Relaxed structures: R-3m Sr3V2O8(0001) on P63/mmc InSe(0001)

4 cells of Sr3V2O8(0001) on 7 of InSe(0001), with [2-1-10] along [5-4-10]; the film is strained by −4.5% and −4.5% in the plane and +3.2% along its normal. The learned potential PET-MAD placed the film on the substrate, for up to three pairs of terminations. DFT then relaxed up to 6 Å on each side of the interface, with the rest of the substrate held and the rest of the film rigid, and the same atoms of each slab alone.

The interface (42 In, 96 O, 42 Se, 36 Sr and 24 V atoms), relaxed in r2SCAN+rVV10:
240
Lattice="-2.0128 10.4589 0 -8.0513 -6.9726 0 0 0 57.6" pbc="T T F"
Se -8.045 -4.643 6.709
Se -6.032 -1.156 6.709
Se -2.006 -1.156 6.709
Se -8.045 2.33 6.709
Se -4.019 2.33 6.709
Se -6.032 5.816 6.709
Se -2.006 5.816 6.709
In -8.045 -2.317 7.979
In -4.02 -2.317 7.979
In -6.033 1.17 7.979
In -2.007 1.17 7.979
In -8.045 4.656 7.979
In -4.02 4.656 7.979
In -2.007 8.142 7.979
In -8.051 -2.324 10.777
In -4.026 -2.324 10.777
In -6.038 1.162 10.777
In -2.013 1.162 10.777
In -8.051 4.648 10.777
In -4.026 4.648 10.777
In -2.013 8.135 10.777
Se -8.051 -4.648 12.044
Se -6.038 -1.162 12.044
Se -2.013 -1.162 12.044
Se -8.051 2.324 12.044
Se -4.026 2.324 12.044
Se -6.038 5.811 12.044
Se -2.013 5.811 12.044
Se -8.051 -2.324 15.173
Se -4.026 -2.324 15.173
Se -6.038 1.162 15.173
Se -2.013 1.162 15.173
Se -8.051 4.648 15.173
Se -4.026 4.648 15.173
Se -2.013 8.135 15.173
In -8.051 -4.648 16.441
In -6.038 -1.162 16.441
In -2.013 -1.162 16.441
In -8.051 2.324 16.441
In -4.026 2.324 16.441
In -6.038 5.811 16.441
In -2.013 5.811 16.441
In -8.051 -4.648 19.232
In -6.038 -1.162 19.232
In -2.013 -1.162 19.232
In -8.051 2.324 19.232
In -4.026 2.324 19.232
In -6.038 5.811 19.232
In -2.013 5.811 19.232
Se -8.051 -2.324 20.499
Se -4.026 -2.324 20.499
Se -6.038 1.162 20.499
Se -2.013 1.162 20.499
Se -8.051 4.648 20.499
Se -4.026 4.648 20.499
Se -2.013 8.135 20.499
Se -8.051 -4.648 23.628
Se -6.038 -1.162 23.628
Se -2.013 -1.162 23.628
Se -8.051 2.324 23.628
Se -4.026 2.324 23.628
Se -6.038 5.811 23.628
Se -2.013 5.811 23.628
In -8.049 -2.315 24.898
In -4.027 -2.327 24.901
In -6.037 1.16 24.908
In -2.02 1.162 24.889
In -8.046 4.645 24.887
In -4.023 4.648 24.894
In -2.018 8.135 24.89
In -4.029 -2.323 27.698
In -8.056 -2.248 27.691
In -6.018 1.143 27.71
In -2.066 1.135 27.673
In -7.983 4.639 27.669
In -4.014 4.665 27.684
In -2.03 8.109 27.677
Se -8.047 -4.649 28.8
Se -8.059 2.316 28.929
Se -6.025 -1.167 29.01
Se -2.015 -1.16 28.971
Se -4.027 2.339 28.986
Se -6.024 5.81 28.984
Se -2.016 5.818 29.012
Sr -3.891 -0.728 31.942
Sr -7.979 -4.454 32.007
Sr -8.891 0.992 31.957
Sr -4.96 4.229 31.975
O -8.64 -1.427 32.247
O -7.337 5.227 32.243
O -5.611 7.33 32.231
O -6.343 -0.042 32.308
O -2.321 3.459 32.258
O -3.269 8.64 32.313
O -1.916 0.815 32.356
O -6.944 2.588 32.412
O -9.39 3.525 32.54
O -6.302 -2.754 32.623
O -4.366 1.763 32.556
O -3.306 5.931 32.628
V -4.982 -3.744 32.982
V -1.984 4.948 32.995
V -0.891 -0.346 33.051
V -5.933 1.403 33.08
O -8.028 -4.624 34.342
O -3.982 -0.986 34.287
O -9.02 0.73 34.295
O -5.026 4.086 34.321
Sr -7.11 -1.322 34.487
Sr -2.787 2.085 34.507
Sr -7.829 3.874 34.504
Sr -4.079 7.4 34.479
O -4.767 -3.99 34.684
O -1.761 4.706 34.695
O -1.096 -0.458 34.752
O -6.126 1.253 34.775
V -7.952 -4.398 36.035
V -3.99 -0.871 36
V -9.02 0.875 36.005
V -4.93 4.314 36.014
O -4.409 5.835 36.542
O -7.443 -2.873 36.559
O -5.528 -1.159 36.632
O -3.476 0.632 36.582
O -8.507 2.386 36.569
O -2.508 7.569 36.638
O -6.872 -5.519 36.681
O -2.982 -2.047 36.681
O -8.014 -0.298 36.693
O -1.415 2.259 36.714
O -3.857 3.186 36.663
O -6.442 4.011 36.706
Sr -4.959 -3.791 37.186
Sr -0.933 -0.305 37.186
Sr -5.965 1.438 37.186
Sr -1.94 4.924 37.186
Sr -6.971 -1.468 38.73
Sr -2.945 2.018 38.73
Sr -7.977 3.761 38.73
Sr -3.951 7.248 38.73
O -6.447 -4.014 39.302
O -4.407 -2.39 39.302
O -2.421 -0.527 39.302
O -5.028 0.261 39.305
O -0.381 1.096 39.302
O -7.454 1.216 39.302
O -5.413 2.839 39.302
O -1.002 3.747 39.305
O -3.428 4.702 39.302
O -6.034 5.49 39.305
O -1.387 6.326 39.302
O -2.009 8.976 39.305
V -7.977 -4.372 39.94
V -3.951 -0.886 39.94
V -8.983 0.857 39.94
V -4.958 4.343 39.94
O -6.97 -1.471 41.187
O -2.944 2.016 41.187
O -7.976 3.759 41.187
O -3.951 7.245 41.187
Sr -4.961 -3.79 41.422
Sr -0.936 -0.303 41.422
Sr -5.968 1.44 41.422
Sr -1.942 4.926 41.422
O -7.974 -4.374 41.657
O -3.949 -0.888 41.657
O -8.981 0.855 41.657
O -4.955 4.341 41.657
V -6.971 -1.468 42.903
V -2.946 2.019 42.903
V -7.978 3.762 42.903
V -3.952 7.248 42.903
O -5.896 -2.612 43.542
O -8.501 -1.826 43.541
O -6.514 0.036 43.54
O -1.87 0.874 43.542
O -4.476 1.66 43.541
O -6.902 2.617 43.542
O -9.508 3.403 43.541
O -2.489 3.522 43.54
O -7.521 5.265 43.54
O -2.877 6.103 43.542
O -5.482 6.89 43.541
O -3.495 8.751 43.54
Sr -7.978 -4.372 44.113
Sr -3.952 -0.886 44.113
Sr -8.984 0.857 44.113
Sr -4.959 4.343 44.113
Sr -4.958 -3.792 45.658
Sr -0.932 -0.306 45.658
Sr -5.964 1.437 45.658
Sr -1.939 4.924 45.658
O -7.464 -2.942 46.183
O -5.445 -1.147 46.191
O -3.438 0.544 46.183
O -8.47 2.287 46.183
O -1.42 2.339 46.191
O -6.452 4.082 46.191
O -4.444 5.773 46.183
O -2.426 7.568 46.191
O -7.017 -5.508 46.268
O -2.991 -2.022 46.268
O -8.023 -0.279 46.268
O -3.997 3.208 46.268
V -6.97 -1.469 46.842
V -2.944 2.018 46.842
V -7.976 3.761 46.842
V -3.95 7.247 46.842
O -4.835 -3.916 48.095
O -0.809 -0.43 48.095
O -5.841 1.313 48.095
O -1.816 4.8 48.095
Sr -8.04 -4.287 48.371
Sr -4.015 -0.801 48.371
Sr -9.047 0.943 48.371
Sr -5.021 4.429 48.371
O -6.892 -1.574 48.552
O -2.866 1.913 48.552
O -7.898 3.656 48.552
O -3.873 7.142 48.552
V -4.95 -3.788 49.809
V -0.925 -0.302 49.809
V -5.957 1.441 49.809
V -1.931 4.928 49.809
O -6.477 -4.214 50.389
O -4.595 -2.248 50.4
O -2.451 -0.727 50.389
O -7.483 1.016 50.389
O -0.569 1.238 50.4
O -5.601 2.981 50.4
O -3.458 4.502 50.389
O -1.575 6.467 50.4
O -4.865 0.384 50.546
O -0.839 3.871 50.546
O -5.871 5.614 50.546
O -1.845 9.1 50.546
Sr -6.965 -1.448 50.882
Sr -2.94 2.038 50.882
Sr -7.972 3.781 50.882
Sr -3.946 7.268 50.882

The strained slab of R-3m Sr3V2O8(0001) alone (96 O, 36 Sr and 24 V atoms), relaxed in r2SCAN+rVV10:
156
Lattice="-2.0128 10.4589 0 -8.0513 -6.9726 0 0 0 32" pbc="T T F"
Sr -7.901 -4.243 6.544
Sr -4.882 4.473 6.544
Sr -3.955 -0.971 6.572
Sr -8.986 0.772 6.571
O -6.324 -0.022 6.855
O -4.595 2.071 6.869
O -2.284 3.426 6.893
O -9.627 3.814 6.869
O -7.317 5.17 6.893
O -3.304 8.693 6.855
O -5.949 -2.663 6.968
O -2.93 6.052 6.967
O -8.392 -1.703 7.108
O -5.372 7.013 7.108
O -2.275 0.715 7.205
O -7.306 2.46 7.204
V -4.918 -3.827 7.644
V -0.965 -0.275 7.594
V -5.997 1.469 7.594
V -1.899 4.888 7.643
O -8.004 -4.474 8.876
O -4.012 -1.126 8.902
O -9.042 0.616 8.902
O -4.984 4.243 8.876
Sr -6.828 -1.384 9.087
Sr -3.067 2.165 9.069
Sr -8.1 3.909 9.069
Sr -3.808 7.33 9.087
O -5.098 -3.956 9.345
O -0.769 -0.51 9.297
O -5.801 1.234 9.297
O -2.08 4.76 9.344
V -8.012 -4.355 10.589
V -3.928 -0.912 10.601
V -8.96 0.831 10.601
V -4.992 4.36 10.589
O -3.41 0.607 11.136
O -8.443 2.35 11.136
O -7.496 -2.852 11.167
O -2.858 -2.042 11.248
O -7.89 -0.298 11.249
O -1.499 2.333 11.219
O -6.531 4.076 11.219
O -4.476 5.863 11.168
O -7.004 -5.532 11.268
O -5.441 -1.221 11.286
O -3.985 3.183 11.268
O -2.422 7.494 11.285
Sr -4.96 -3.792 11.773
Sr -0.934 -0.305 11.773
Sr -5.966 1.438 11.773
Sr -1.941 4.924 11.773
Sr -6.972 -1.468 13.318
Sr -2.946 2.018 13.318
Sr -7.978 3.761 13.318
Sr -3.953 7.247 13.318
O -6.448 -4.014 13.889
O -4.408 -2.39 13.889
O -2.423 -0.528 13.889
O -5.029 0.26 13.892
O -0.382 1.096 13.889
O -7.455 1.215 13.889
O -5.414 2.839 13.889
O -1.003 3.746 13.892
O -3.429 4.702 13.889
O -6.035 5.49 13.892
O -1.388 6.325 13.889
O -2.01 8.976 13.892
V -7.978 -4.372 14.527
V -3.952 -0.886 14.527
V -8.984 0.857 14.527
V -4.959 4.343 14.527
O -6.971 -1.471 15.774
O -2.945 2.015 15.774
O -7.977 3.759 15.774
O -3.952 7.245 15.774
Sr -4.963 -3.79 16.009
Sr -0.937 -0.304 16.009
Sr -5.969 1.44 16.009
Sr -1.943 4.926 16.009
O -7.975 -4.375 16.244
O -3.95 -0.888 16.244
O -8.982 0.855 16.244
O -4.956 4.341 16.244
V -6.973 -1.468 17.49
V -2.947 2.018 17.49
V -7.979 3.761 17.49
V -3.953 7.248 17.49
O -5.897 -2.613 18.129
O -8.502 -1.826 18.128
O -6.516 0.035 18.127
O -1.871 0.874 18.129
O -4.477 1.66 18.128
O -6.903 2.617 18.129
O -9.509 3.403 18.128
O -2.49 3.522 18.127
O -7.522 5.265 18.127
O -2.878 6.103 18.129
O -5.483 6.889 18.128
O -3.496 8.751 18.127
Sr -7.979 -4.373 18.7
Sr -3.954 -0.886 18.7
Sr -8.986 0.857 18.7
Sr -4.96 4.343 18.7
Sr -4.959 -3.792 20.245
Sr -0.933 -0.306 20.245
Sr -5.965 1.437 20.245
Sr -1.94 4.923 20.245
O -7.465 -2.943 20.77
O -5.446 -1.148 20.778
O -3.439 0.544 20.77
O -8.471 2.287 20.77
O -1.421 2.339 20.778
O -6.453 4.082 20.778
O -4.446 5.773 20.77
O -2.427 7.568 20.778
O -7.018 -5.508 20.855
O -2.992 -2.022 20.855
O -8.024 -0.279 20.855
O -3.998 3.207 20.855
V -6.971 -1.469 21.429
V -2.945 2.017 21.429
V -7.977 3.76 21.429
V -3.952 7.247 21.429
O -4.836 -3.916 22.682
O -0.81 -0.43 22.682
O -5.842 1.313 22.682
O -1.817 4.799 22.682
Sr -8.041 -4.287 22.958
Sr -4.016 -0.801 22.958
Sr -9.048 0.942 22.958
Sr -5.022 4.429 22.958
O -6.893 -1.574 23.139
O -2.867 1.912 23.139
O -7.899 3.655 23.139
O -3.874 7.142 23.139
V -4.952 -3.788 24.396
V -0.926 -0.302 24.396
V -5.958 1.441 24.396
V -1.932 4.927 24.396
O -6.478 -4.214 24.976
O -4.596 -2.249 24.987
O -2.452 -0.728 24.976
O -7.484 1.016 24.976
O -0.57 1.238 24.987
O -5.602 2.981 24.987
O -3.459 4.502 24.976
O -1.577 6.467 24.987
O -4.866 0.384 25.133
O -0.84 3.87 25.133
O -5.872 5.613 25.133
O -1.846 9.1 25.133
Sr -6.967 -1.448 25.469
Sr -2.941 2.038 25.469
Sr -7.973 3.781 25.469
Sr -3.947 7.267 25.469
